Relaxed point defects in GaTi3O12Tl9 (Pm)

Each is one defect in a periodic cell, named by the atoms that it adds and removes. Nearby atoms may have rearranged, and its site needn't be the most stable one. Unless it was free, the lattice is the bulk crystal's, which may come from another functional.

Ti in place of one O atom (Ga3O35Ti10Tl27, charge +6), loosely relaxed in r2SCAN:
75
Lattice="0.0512 0 -9.9313 0 -11.3454 0 -12.8778 0 -0.001" pbc="T T T"
Tl -9.151 -5.491 -9.794
Ga -11.76 -3.787 -9.761
Tl -9.147 -2.074 -9.81
O -12.28 -5.668 -9.71
O -12.287 -1.902 -9.709
Tl -9.074 -9.443 -9.607
Ga -11.722 -7.367 -9.448
Ga -11.717 -0.209 -9.433
O -2.511 -5.871 -9.091
O -2.51 -1.707 -9.09
O -2.899 -9.458 -8.815
Tl -5.047 -5.632 -8.589
Tl -5.048 -1.925 -8.592
Tl -5.315 -9.452 -8.445
O -10.661 -3.789 -8.227
O -10.768 -11.164 -7.977
O -10.751 -7.764 -8.007
Tl -1.994 -3.789 -7.323
Tl -2.132 -7.542 -7.183
Tl -2.133 -0.033 -7.183
Tl -8.254 -7.499 -7.111
Tl -8.146 -3.775 -7.14
Tl -8.265 -0.06 -7.118
O -4.507 -7.496 -7.038
O -4.346 -3.773 -6.955
O -4.509 -0.059 -7.036
Tl -11.788 -9.441 -6.579
Tl -11.445 -5.567 -6.572
Tl -11.442 -1.999 -6.557
O -8.828 -5.576 -5.586
O -8.829 -1.972 -5.584
O -8.91 -9.451 -5.501
O -5.63 -9.448 -5.339
Ti -5.093 -7.52 -5.333
O -5.649 -5.637 -5.272
Ti -5.024 -3.773 -5.267
O -5.65 -1.912 -5.268
Ti -5.092 -0.028 -5.331
Ti -7.414 -9.449 -4.44
O -6.944 -7.55 -4.417
Ti -7.477 -5.648 -4.403
Ti -7.479 -1.903 -4.399
O -6.942 -0.001 -4.41
O -6.895 -3.775 -4.252
O -3.712 -11.343 -4.176
O -3.714 -7.55 -4.176
O -3.704 -3.772 -4.048
Tl -1.314 -11.233 -3.655
Tl -10.33 -9.471 -3.667
Tl -1.313 -7.68 -3.659
Tl -1.239 -3.784 -3.587
Tl -10.647 -5.624 -2.997
Tl -10.655 -1.98 -3.001
O -8.16 -9.448 -2.764
O -8.207 -5.711 -2.719
O -8.211 -1.845 -2.716
Tl -4.48 -9.447 -2.611
Tl -4.251 -5.716 -2.462
Tl -4.251 -1.832 -2.459
O -1.889 -5.912 -2.081
O -1.884 -1.662 -2.079
O -2.221 -9.462 -1.963
Tl -6.988 -3.781 -1.639
Tl -7.041 -7.545 -1.516
Tl -7.048 -0.006 -1.514
Ti -12.097 -9.477 -1.438
O -10.506 -3.783 -1.174
O -10.941 -10.788 -1.058
O -10.958 -8.146 -1.073
Ti -1.328 -5.647 -0.394
O -0.929 -3.794 -0.407
Ti -1.331 -1.948 -0.393
O -0.461 -10.763 -0.231
Ti -1.811 -9.45 -0.219
O -0.483 -8.122 -0.237

Ti in place of one O atom (Ga3O35Ti10Tl27, charge -4), loosely relaxed in r2SCAN:
75
Lattice="0.0512 0 -9.9313 0 -11.3454 0 -12.8778 0 -0.001" pbc="T T T"
O -12.346 -1.899 -9.923
Ga -11.898 -3.856 -9.828
Tl -9.035 -5.331 -9.679
O -12.39 -5.821 -9.642
Tl -9.069 -2.161 -9.642
Ga -11.33 -7.4 -9.329
Ti -12.774 -9.62 -9.063
O -2.615 -5.717 -9.109
O -2.544 -1.977 -9.055
Tl -9.749 -9.663 -9.002
Tl -5.022 -5.703 -8.562
Tl -4.965 -1.923 -8.587
Tl -5.414 -9.502 -8.468
O -10.92 -3.704 -8.231
O -10.255 -6.743 -7.879
O -0.621 -9.748 -7.427
Tl -1.871 -3.874 -7.445
Tl -8.03 -7.465 -7.332
Tl -7.957 -0.046 -7.315
Tl -1.792 -7.399 -7.185
O -4.307 -7.595 -7.14
O -4.297 -0.041 -7.108
Tl -7.986 -3.843 -7.02
O -4.25 -3.8 -6.994
Tl -11.214 -1.505 -7.028
Tl -1.831 -0.504 -6.892
Tl -11.407 -5.292 -6.444
Tl -11.165 -8.861 -6.183
O -8.587 -9.415 -5.724
O -8.715 -1.951 -5.608
Ti -5.004 -7.57 -5.45
O -8.728 -5.654 -5.489
O -5.541 -9.474 -5.439
O -5.569 -5.688 -5.416
O -5.541 -1.93 -5.385
Ti -5.01 -0.027 -5.432
Ti -4.971 -3.82 -5.307
Ti -7.387 -9.451 -4.457
Ti -7.367 -1.895 -4.451
O -6.768 -7.587 -4.352
Ti -7.372 -5.712 -4.356
O -6.788 -3.813 -4.41
O -6.818 -0.003 -4.399
O -3.644 -7.501 -4.322
O -3.657 -0.106 -4.282
O -3.724 -3.836 -4.028
Tl -1.131 -7.643 -3.805
Tl -1.078 -11.33 -3.703
Tl -1.175 -3.856 -3.415
Tl -10.593 -2.287 -3.095
O -8.334 -9.433 -2.876
Tl -10.638 -5.817 -2.824
O -8.06 -2.01 -2.799
O -8.05 -5.658 -2.676
Tl -4.629 -9.494 -2.617
O -2.15 -9.484 -2.567
Tl -4.262 -5.898 -2.453
Tl -4.309 -1.772 -2.492
Tl -10.793 -9.408 -2.325
O -1.856 -5.992 -2.098
O -1.934 -1.741 -2.129
Tl -6.864 -3.719 -1.468
O -10.244 -0.607 -1.494
Tl -7.663 -11.261 -1.383
Tl -7.617 -7.738 -1.233
O -10.617 -3.94 -1.183
O -10.154 -7.176 -0.893
Ti -2.123 -9.574 -0.744
O -0.95 -3.862 -0.473
Ti -1.336 -5.795 -0.363
Ti -1.356 -1.761 -0.4
O -1.07 -11.064 -0.208
O -3.799 -9.626 -0.196
O -1.128 -8.147 -0.065
Ga -11.369 -0.301 -0.029

Ti in place of one O atom (Ga3O35Ti10Tl27, charge +5, atomic moments summing to 0.7 μB), loosely relaxed in r2SCAN:
75
Lattice="0.0512 0 -9.9313 0 -11.3454 0 -12.8778 0 -0.001" pbc="T T T"
Tl -9.232 -9.414 -9.683
O -0.19 -8.465 -9.746
Ga -11.804 -3.777 -9.719
O -12.217 -1.869 -9.701
O -0.874 -11.192 -9.507
Ga -11.865 -0.073 -9.464
O -3.079 -9.126 -9.402
O -12.516 -5.637 -9.429
Ga -11.686 -7.252 -9.345
O -2.657 -5.619 -9.005
O -2.555 -1.978 -8.794
Tl -5.372 -9.416 -8.563
Tl -5.149 -5.608 -8.556
Tl -5.059 -1.952 -8.546
O -10.737 -3.728 -8.162
O -10.77 -10.995 -8.1
O -10.625 -7.562 -7.938
Tl -2.194 -7.595 -7.409
Tl -8.244 -3.767 -7.258
Tl -8.2 -7.448 -7.18
Tl -8.238 -0.059 -7.23
O -4.577 -11.298 -7.067
Tl -2.029 -3.844 -7.122
O -4.575 -7.543 -7.028
Tl -2.159 -0.047 -7.043
O -4.395 -3.81 -6.921
Tl -11.506 -1.862 -6.669
Tl -11.555 -9.298 -6.468
Tl -11.46 -5.478 -6.525
O -8.798 -9.496 -5.691
O -8.812 -5.537 -5.596
O -8.825 -1.977 -5.635
Ti -5.096 -7.519 -5.305
O -5.656 -1.91 -5.308
Ti -5.098 -0.019 -5.34
O -5.647 -5.638 -5.22
Ti -5.044 -3.769 -5.227
O -5.562 -9.439 -5.133
Ti -7.463 -9.428 -4.487
O -6.962 -0.007 -4.472
O -6.973 -7.539 -4.42
Ti -7.489 -5.626 -4.4
Ti -7.491 -1.887 -4.447
O -3.658 -0.069 -4.256
O -3.681 -7.501 -4.177
O -6.894 -3.757 -4.228
Tl -1.194 -7.361 -3.976
O -3.711 -3.754 -4.015
Tl -10.226 -10.728 -3.795
Tl -1.106 -0.189 -3.71
Tl -1.257 -3.742 -3.383
Tl -10.601 -2.659 -3.277
Tl -10.647 -6.025 -3.131
O -8.217 -9.541 -2.829
O -8.279 -1.825 -2.768
Tl -4.081 -9.466 -2.668
O -8.208 -5.714 -2.702
Tl -4.294 -1.784 -2.459
Tl -4.222 -5.745 -2.41
O -1.117 -9.464 -2.052
O -1.82 -5.983 -1.945
O -2.059 -1.385 -1.769
Tl -7.03 -11.33 -1.572
Ti -12.13 -9.036 -1.62
Tl -7.024 -7.646 -1.637
Tl -6.96 -3.714 -1.644
O -11.311 -10.57 -1.106
O -10.952 -7.678 -1.094
O -10.573 -3.948 -1.132
O -0.911 -3.642 -0.499
Ti -1.431 -5.412 -0.285
Ti -1.641 -9.594 -0.229
Ti -1.394 -1.779 -0.148
Tl -9.129 -5.55 -0.036
Tl -9.374 -2.014 -0.002

Ti in place of one O atom (Ga3O35Ti10Tl27, charge +3, atomic moments summing to 0.5 μB), loosely relaxed in r2SCAN:
75
Lattice="0.0512 0 -9.9313 0 -11.3454 0 -12.8778 0 -0.001" pbc="T T T"
Tl -9.009 -5.394 -9.865
Tl -9.014 -2.185 -9.868
Tl -9.053 -9.428 -9.77
O -12.274 -5.679 -9.652
Ga -11.752 -3.789 -9.705
O -12.276 -1.894 -9.651
Ga -11.593 -7.361 -9.435
Ga -11.594 -0.212 -9.425
O -2.505 -5.863 -9.075
O -2.507 -1.714 -9.078
O -2.837 -9.456 -8.744
Tl -5.048 -5.634 -8.592
Tl -5.056 -1.925 -8.588
Tl -5.289 -9.45 -8.468
O -10.691 -3.786 -8.154
O -10.745 -7.534 -7.849
O -10.749 -0.032 -7.84
Tl -1.974 -3.785 -7.343
Tl -8.305 -7.504 -7.206
Tl -2.093 -7.54 -7.157
Tl -8.307 -0.046 -7.217
Tl -2.098 -0.036 -7.156
O -4.489 -7.482 -7.067
Tl -8.182 -3.773 -7.108
O -4.493 -0.071 -7.07
O -4.346 -3.777 -6.975
Tl -11.896 -9.452 -6.756
Tl -11.484 -5.544 -6.505
Tl -11.482 -2.021 -6.502
O -8.787 -9.449 -5.682
O -8.863 -5.64 -5.561
O -8.869 -1.908 -5.56
O -5.667 -9.45 -5.434
Ti -5.116 -7.536 -5.362
Ti -5.12 -0.016 -5.365
O -5.661 -5.65 -5.306
Ti -5.061 -3.773 -5.294
O -5.67 -1.903 -5.318
Ti -7.456 -9.449 -4.49
O -6.923 -11.343 -4.369
O -6.923 -7.556 -4.372
Ti -7.494 -5.659 -4.416
O -6.933 -3.776 -4.375
Ti -7.498 -1.893 -4.417
O -3.761 -11.32 -4.205
O -3.758 -7.587 -4.203
O -3.763 -3.769 -4.054
Tl -10.563 -9.5 -3.829
Tl -1.259 -11.175 -3.601
Tl -1.252 -7.741 -3.597
Tl -1.262 -3.787 -3.569
Tl -10.674 -5.684 -2.918
Tl -10.68 -1.908 -2.914
O -8.288 -9.453 -2.844
O -8.166 -5.655 -2.707
O -8.17 -1.901 -2.708
Tl -4.578 -9.452 -2.613
Tl -4.229 -5.78 -2.456
Tl -4.232 -1.769 -2.449
O -1.84 -5.89 -2.063
O -1.84 -1.692 -2.064
O -2.399 -9.459 -1.884
Tl -7.127 -11.321 -1.576
Tl -7.107 -7.577 -1.575
Tl -6.81 -3.778 -1.604
O -10.603 -3.786 -1.203
O -10.864 -10.923 -1.107
Ti -11.987 -9.456 -1.109
O -10.882 -7.979 -1.14
Ti -1.286 -5.671 -0.358
Ti -1.287 -1.913 -0.358
O -0.92 -3.791 -0.341
O -0.496 -10.828 -0.206
Ti -1.797 -9.458 -0.2
O -0.504 -8.08 -0.212

Ti in place of one O atom (Ga3O35Ti10Tl27, charge -3, atomic moments summing to 0.8 μB), loosely relaxed in r2SCAN:
75
Lattice="0.0512 0 -9.9313 0 -11.3454 0 -12.8778 0 -0.001" pbc="T T T"
Ga -11.872 -3.859 -9.782
O -12.315 -1.866 -9.849
Tl -9.015 -5.34 -9.679
Tl -9.082 -2.166 -9.695
O -12.372 -5.833 -9.615
Ga -11.29 -7.422 -9.355
O -2.608 -5.682 -9.095
Ti 0.038 -9.605 -9.017
O -2.522 -1.963 -9.032
Tl -9.791 -9.755 -8.862
Tl -5.031 -5.699 -8.595
Tl -4.959 -1.927 -8.622
Tl -5.46 -9.514 -8.499
O -10.884 -3.696 -8.196
O -10.256 -6.762 -7.879
O -0.662 -9.71 -7.387
Tl -1.888 -3.86 -7.417
Tl -8.03 -7.438 -7.335
Tl -7.934 -0.144 -7.273
O -4.348 -7.601 -7.169
Tl -1.87 -7.395 -7.162
O -4.324 -0.05 -7.128
Tl -8.026 -3.838 -7.032
O -4.272 -3.801 -7.014
Tl -11.235 -1.536 -6.991
Tl -1.897 -0.47 -6.883
Tl -11.421 -5.312 -6.445
Tl -11.187 -8.851 -6.147
O -8.561 -9.446 -5.777
O -8.723 -1.952 -5.582
Ti -5.012 -7.576 -5.465
O -8.72 -5.65 -5.501
O -5.537 -9.482 -5.446
O -5.572 -5.689 -5.424
O -5.538 -1.936 -5.378
Ti -5.01 -0.033 -5.44
Ti -4.971 -3.823 -5.319
Ti -7.384 -9.46 -4.482
O -6.779 -7.594 -4.382
O -3.634 -7.501 -4.359
Ti -7.364 -5.716 -4.363
O -6.783 -3.816 -4.4
Ti -7.359 -1.901 -4.434
O -6.809 -0.011 -4.394
O -3.623 -0.108 -4.326
O -3.704 -3.845 -4.053
Tl -1.129 -7.623 -3.8
Tl -1.071 -11.335 -3.686
Tl -1.144 -3.837 -3.396
Tl -10.588 -2.308 -3.136
O -8.343 -9.437 -2.909
Tl -10.63 -5.802 -2.829
O -8.048 -2.005 -2.781
O -8.037 -5.675 -2.68
Tl -4.623 -9.489 -2.647
O -2.13 -9.47 -2.555
Tl -4.244 -5.895 -2.475
Tl -4.288 -1.768 -2.519
Tl -10.784 -9.411 -2.449
O -1.834 -5.971 -2.068
O -1.913 -1.721 -2.086
O -10.311 -0.534 -1.62
Tl -6.85 -3.737 -1.469
Tl -7.675 -11.236 -1.378
Tl -7.616 -7.761 -1.241
O -10.61 -3.922 -1.155
O -10.132 -7.201 -0.914
Ti -2.128 -9.558 -0.734
O -0.911 -3.838 -0.437
Ti -1.327 -1.774 -0.364
Ti -1.319 -5.776 -0.335
O -1.069 -11.039 -0.184
O -3.805 -9.644 -0.204
Ga -11.337 -0.281 -0.09
O -1.155 -8.138 -0.007

Ti in place of one Ga atom (Ga2O36Ti10Tl27, charge +1), loosely relaxed in r2SCAN:
75
Lattice="0.0512 0 -9.9313 0 -11.3454 0 -12.8778 0 -0.001" pbc="T T T"
Tl -9.26 -5.676 -9.852
Tl -9.225 -9.332 -9.831
Tl -9.226 -2.013 -9.831
Ga -11.766 -7.551 -9.653
Ga -11.764 -3.796 -9.651
Ti -11.756 -0.001 -9.638
O -12.251 -9.465 -9.489
O -12.25 -5.673 -9.453
O -12.25 -1.88 -9.483
O -2.535 -9.447 -8.962
O -2.525 -5.672 -8.959
O -2.535 -1.902 -8.96
Tl -5.024 -9.451 -8.503
Tl -5.014 -5.672 -8.506
Tl -5.023 -1.893 -8.501
O -10.685 -11.34 -8.109
O -10.634 -7.598 -8.114
O -10.635 -3.746 -8.11
Tl -8.202 -11.344 -7.313
Tl -1.947 -7.559 -7.296
Tl -8.202 -7.545 -7.305
Tl -8.206 -3.802 -7.304
Tl -1.947 -3.786 -7.293
Tl -1.962 0 -7.295
O -4.371 -11.343 -6.956
O -4.361 -7.564 -6.954
O -4.362 -3.778 -6.954
Tl -11.514 -5.667 -6.727
Tl -11.498 -9.381 -6.634
Tl -11.501 -1.953 -6.637
O -8.822 -5.671 -5.754
O -8.838 -1.897 -5.751
O -8.837 -9.441 -5.748
Ti -5.113 -11.343 -5.293
O -5.689 -9.451 -5.336
Ti -5.104 -7.561 -5.292
O -5.684 -5.67 -5.337
Ti -5.106 -3.777 -5.292
O -5.69 -1.888 -5.338
Ti -7.551 -9.453 -4.52
Ti -7.544 -5.671 -4.519
Ti -7.552 -1.888 -4.522
O -6.991 -11.343 -4.415
O -6.98 -7.561 -4.402
O -6.982 -3.78 -4.403
O -3.837 -11.341 -4.042
O -3.83 -7.558 -4.038
O -3.832 -3.774 -4.038
Tl -1.25 -7.562 -3.494
Tl -1.252 -3.784 -3.492
Tl -1.266 -0.003 -3.514
Tl -10.798 -9.409 -2.931
Tl -10.817 -5.693 -2.909
Tl -10.796 -1.979 -2.931
O -8.309 -9.45 -2.845
O -8.312 -5.673 -2.849
O -8.31 -1.895 -2.847
Tl -4.316 -9.451 -2.381
Tl -4.303 -5.665 -2.376
Tl -4.32 -1.882 -2.38
O -1.992 -9.46 -2.012
O -1.981 -5.674 -2.009
O -1.996 -1.893 -2.008
Tl -7.17 -7.548 -1.68
Tl -7.171 -3.797 -1.682
Tl -7.203 0 -1.649
O -10.563 -7.574 -1.129
O -10.558 -3.781 -1.124
O -10.625 -0.007 -1.08
Ti -1.321 -9.45 -0.297
O -0.795 -7.566 -0.339
Ti -1.302 -5.673 -0.288
O -0.793 -3.78 -0.339
Ti -1.322 -1.898 -0.295
O -0.847 -0.003 -0.32

Ti in place of one Tl atom (Ga3O36Ti10Tl26, charge +3), loosely relaxed in r2SCAN:
75
Lattice="0.0512 0 -9.9313 0 -11.3454 0 -12.8778 0 -0.001" pbc="T T T"
Tl -9.164 -5.571 -9.767
Tl -9.17 -1.997 -9.759
Ti -10.411 -9.454 -9.612
Ga -11.854 -7.398 -9.627
Ga -11.72 -3.785 -9.641
Ga -11.854 -0.164 -9.598
O -12.273 -9.451 -9.484
O -12.242 -5.637 -9.356
O -12.238 -1.932 -9.357
O -2.513 -9.453 -9.032
O -2.531 -5.638 -9
O -2.53 -1.928 -9.002
Tl -4.993 -9.455 -8.528
Tl -5.009 -5.663 -8.521
Tl -5.01 -1.901 -8.522
O -10.533 -7.96 -8.26
O -10.554 -10.941 -8.232
O -10.544 -3.783 -8.115
Tl -8.123 -11.295 -7.329
Tl -8.106 -7.609 -7.332
Tl -1.958 -7.553 -7.317
Tl -1.961 -3.783 -7.276
Tl -1.958 -0.011 -7.318
Tl -8.072 -3.786 -7.236
O -4.335 -7.551 -6.979
O -4.341 -3.78 -6.963
O -4.336 -0.011 -6.979
Tl -11.379 -5.62 -6.649
Tl -11.375 -1.944 -6.638
Tl -11.493 -9.431 -6.418
O -8.827 -9.443 -5.766
O -8.787 -5.677 -5.773
O -8.79 -1.889 -5.781
O -5.668 -9.452 -5.382
O -5.677 -5.666 -5.351
O -5.679 -1.893 -5.352
Ti -5.086 -11.344 -5.319
Ti -5.082 -7.56 -5.317
Ti -5.082 -3.778 -5.3
O -6.971 -11.337 -4.453
Ti -7.518 -9.45 -4.548
Ti -7.514 -5.691 -4.517
Ti -7.518 -1.869 -4.522
O -6.962 -7.568 -4.437
O -6.973 -3.779 -4.38
O -3.829 -11.336 -4.051
O -3.823 -7.565 -4.052
O -3.816 -3.777 -4.046
Tl -1.306 -7.546 -3.528
Tl -1.3 -3.784 -3.497
Tl -1.31 -0.02 -3.537
Tl -10.711 -9.495 -3.045
O -8.294 -9.459 -2.88
Tl -10.719 -5.637 -2.929
Tl -10.731 -1.95 -2.912
O -8.309 -1.852 -2.851
O -8.303 -5.707 -2.845
Tl -4.404 -9.45 -2.427
Tl -4.38 -5.683 -2.407
Tl -4.376 -1.874 -2.406
O -2.077 -9.462 -2.033
O -2.068 -5.652 -2.009
O -2.06 -1.91 -2.009
Tl -7.157 -3.776 -1.721
Tl -7.309 -11.27 -1.568
Tl -7.309 -7.645 -1.569
O -10.505 -3.788 -1.107
O -10.489 -10.925 -0.887
O -10.504 -8.001 -0.914
Ti -1.345 -9.455 -0.381
O -0.767 -7.541 -0.422
O -0.726 -3.783 -0.416
O -0.761 -0.021 -0.406
Ti -1.343 -5.631 -0.335
Ti -1.339 -1.932 -0.334

Ti in place of one Tl atom (Ga3O36Ti10Tl26, charge +2, atomic moments summing to 0.7 μB), loosely relaxed in r2SCAN:
75
Lattice="0.0512 0 -9.9313 0 -11.3454 0 -12.8778 0 -0.001" pbc="T T T"
Tl -9.205 -5.591 -9.753
Ga -11.72 -3.784 -9.662
Tl -9.206 -1.978 -9.744
Ti -10.211 -9.453 -9.618
Ga -11.867 -7.481 -9.564
Ga -11.866 -0.086 -9.547
O -12.276 -9.453 -9.39
O -12.212 -5.663 -9.442
O -12.209 -1.906 -9.438
O -2.504 -9.452 -9.005
O -2.498 -5.646 -8.998
O -2.499 -1.923 -8.997
Tl -4.993 -9.454 -8.532
Tl -4.998 -5.659 -8.525
Tl -4.999 -1.906 -8.526
O -10.595 -7.876 -8.166
O -10.607 -11.03 -8.146
O -10.542 -3.785 -8.145
Tl -8.171 -11.214 -7.439
Tl -8.161 -7.691 -7.444
Tl -1.958 -7.552 -7.308
Tl -1.941 -3.783 -7.292
Tl -1.959 -0.011 -7.31
Tl -8.068 -3.787 -7.244
O -4.344 -7.543 -6.989
O -4.336 -3.779 -6.957
O -4.347 -0.019 -6.99
Tl -11.354 -5.649 -6.652
Tl -11.347 -1.912 -6.644
Tl -11.544 -9.438 -6.455
O -8.822 -9.444 -5.771
O -8.801 -5.664 -5.774
O -8.804 -1.902 -5.782
O -5.679 -9.451 -5.406
O -5.683 -5.666 -5.357
O -5.686 -1.893 -5.358
Ti -5.1 -11.343 -5.326
Ti -5.094 -7.561 -5.324
Ti -5.093 -3.778 -5.299
Ti -7.526 -9.449 -4.553
Ti -7.531 -5.696 -4.531
Ti -7.536 -1.863 -4.536
O -6.966 -11.334 -4.433
O -6.956 -7.57 -4.418
O -6.981 -3.779 -4.388
O -3.834 -11.33 -4.068
O -3.827 -7.571 -4.068
O -3.832 -3.776 -4.038
Tl -1.286 -7.563 -3.505
Tl -1.3 -3.782 -3.502
Tl -1.293 -0.005 -3.516
Tl -10.733 -9.487 -2.993
O -8.312 -9.457 -2.884
O -8.327 -5.705 -2.859
Tl -10.742 -5.648 -2.897
Tl -10.754 -1.935 -2.882
O -8.333 -1.855 -2.864
Tl -4.378 -9.449 -2.424
Tl -4.373 -5.691 -2.409
Tl -4.372 -1.865 -2.407
O -2.054 -9.464 -2.017
O -2.051 -5.653 -2.019
O -2.049 -1.909 -2.017
Tl -7.198 -3.777 -1.734
Tl -7.318 -11.272 -1.574
Tl -7.317 -7.641 -1.573
O -10.507 -3.785 -1.137
O -10.455 -7.984 -0.86
O -10.445 -10.937 -0.84
O -0.766 -7.552 -0.434
O -0.723 -3.783 -0.421
O -0.764 -0.014 -0.418
Ti -1.318 -9.456 -0.347
Ti -1.313 -5.645 -0.345
Ti -1.312 -1.92 -0.342

Tl in place of one O atom (Ga3O35Ti9Tl28, charge +1), loosely relaxed in r2SCAN:
75
Lattice="0.0512 0 -9.9313 0 -11.3454 0 -12.8778 0 -0.001" pbc="T T T"
Tl -9.165 -9.55 -9.853
Tl -9.306 -5.682 -9.914
Ga -11.714 -3.733 -9.762
Tl -9.261 -1.902 -9.793
Ga -11.7 -7.671 -9.581
O -12.087 -5.686 -9.581
O -12.234 -9.675 -9.512
O -12.257 -1.785 -9.521
O -2.542 -1.84 -9.063
O -2.45 -9.591 -8.872
O -2.374 -5.697 -8.822
Tl -4.946 -9.495 -8.478
Tl -4.899 -5.742 -8.489
Tl -4.978 -1.897 -8.524
O -10.503 -3.685 -8.283
O -10.756 -7.694 -7.961
Tl -8.315 -7.596 -7.393
Tl -8.016 -3.871 -7.433
Tl -7.983 -0.04 -7.393
Tl -1.893 -3.712 -7.297
Tl -1.864 -7.642 -7.236
Tl -1.879 -0.091 -7.221
Tl -11.165 -10.212 -7.142
O -4.313 -3.803 -6.981
O -4.276 -7.625 -6.928
Tl -11.513 -5.391 -6.899
O -4.288 -0.041 -6.935
Tl -11.273 -2.002 -6.675
O -8.842 -5.665 -5.868
O -8.723 -1.98 -5.914
O -8.809 -9.501 -5.815
O -5.657 -9.487 -5.35
O -5.704 -5.715 -5.449
Tl -11.738 -7.995 -5.337
Ti -5.113 -7.585 -5.31
Ti -5.075 -3.849 -5.328
O -5.614 -1.943 -5.332
Ti -5.076 -0.033 -5.297
Ti -7.533 -9.496 -4.586
Ti -7.578 -5.707 -4.617
Ti -7.504 -1.947 -4.616
O -7.014 -7.592 -4.501
O -6.961 -3.836 -4.482
O -6.973 -0.05 -4.483
O -3.825 -3.908 -4.055
O -3.917 -7.541 -3.981
O -3.847 -0.014 -4.001
Tl -1.277 -3.922 -3.561
Tl -1.31 -11.336 -3.43
Tl -1.451 -7.577 -3.436
Tl -10.78 -2.007 -3.051
O -8.368 -5.71 -2.962
O -8.324 -1.949 -2.98
Tl -10.728 -9.547 -2.875
O -8.282 -9.507 -2.907
Tl -10.875 -5.723 -2.904
Tl -4.439 -9.476 -2.374
Tl -4.343 -1.974 -2.423
Tl -4.322 -5.672 -2.294
O -2.025 -2.12 -2.083
O -2.166 -9.28 -1.905
O -1.961 -5.746 -1.876
Tl -7.276 -7.582 -1.711
Tl -7.308 -3.814 -1.725
Tl -7.212 -0.099 -1.738
O -10.488 -0.09 -1.304
O -10.517 -3.675 -1.221
O -10.5 -7.737 -1.047
O -0.896 -0.031 -0.767
Ti -1.342 -1.939 -0.386
Ti -1.341 -9.483 -0.284
Ti -1.205 -5.718 -0.207
O -0.759 -3.79 -0.239
Ga -11.951 -0.061 -0.213
O -0.732 -7.64 -0.138

Tl in place of one O atom (Ga3O35Ti9Tl28, charge +3), relaxed in r2SCAN:
75
Lattice="0.0512 0 -9.9313 0 -11.3454 0 -12.8778 0 -0.001" pbc="T T T"
Tl -9.258 -9.557 -9.793
Tl -9.249 -1.788 -9.783
Ga -11.733 -7.596 -9.72
Tl -9.321 -5.677 -9.677
Ga -11.729 -3.758 -9.711
O -12.265 -9.638 -9.393
O -12.264 -1.714 -9.392
O -2.606 -9.513 -9.105
O -2.498 -5.68 -9.096
O -2.592 -1.839 -9.077
Tl -5.018 -9.439 -8.615
Tl -5.08 -5.68 -8.621
Tl -5.011 -1.908 -8.614
O -10.84 -7.479 -8.071
O -10.866 -3.869 -8.047
Tl -2.056 -7.51 -7.443
Tl -2.068 -3.863 -7.429
Tl -7.564 0.001 -7.39
Tl -2.033 -11.336 -7.341
Tl -8.321 -7.636 -7.234
Tl -8.342 -3.719 -7.232
O -4.425 -7.557 -7.065
O -4.433 -3.796 -7.067
O -4.398 0 -6.984
Tl -12.112 -9.084 -6.864
Tl -12.185 -2.262 -6.869
Tl -11.489 -5.676 -6.488
O -8.677 -9.642 -5.732
O -8.89 -5.677 -5.717
O -8.659 -1.709 -5.738
Ti -5.099 -7.541 -5.363
O -5.719 -5.677 -5.414
Ti -5.102 -3.81 -5.363
Tl -10.446 -0.027 -5.373
O -5.596 -9.458 -5.313
O -5.587 -1.89 -5.306
Ti -4.995 0.001 -5.258
Ti -7.422 -9.474 -4.461
O -6.974 -7.571 -4.463
Ti -7.55 -5.676 -4.536
O -6.975 -3.78 -4.475
Ti -7.414 -1.876 -4.461
O -6.805 -0.001 -4.27
O -3.796 -7.49 -4.148
O -3.799 -3.86 -4.148
O -3.692 -11.341 -4.047
Tl -1.264 -7.537 -3.732
Tl -1.268 -3.811 -3.725
Tl -1.223 -0.009 -3.476
Tl -10.709 -9.35 -2.911
Tl -10.705 -2.037 -2.902
O -8.232 -9.464 -2.811
Tl -10.797 -5.711 -2.781
O -8.251 -5.674 -2.844
O -8.228 -1.891 -2.814
Tl -4.301 -9.381 -2.45
Tl -4.309 -1.964 -2.453
Tl -4.234 -5.674 -2.409
O -1.992 -9.234 -2.088
O -1.837 -5.674 -2.087
O -2.007 -2.125 -2.072
Tl -7.213 -7.536 -1.603
Tl -7.218 -3.819 -1.598
Tl -7.068 -0.005 -1.62
O -10.526 -0.007 -1.202
O -10.439 -7.85 -1.067
O -10.422 -3.507 -1.047
O -0.924 -0.005 -0.767
Ti -1.364 -9.434 -0.389
Ti -1.208 -5.675 -0.399
Ti -1.366 -1.921 -0.377
O -0.764 -7.605 -0.178
O -0.762 -3.748 -0.171
Ga -12.022 -0.004 -0.165
O -12.073 -5.676 -0.131
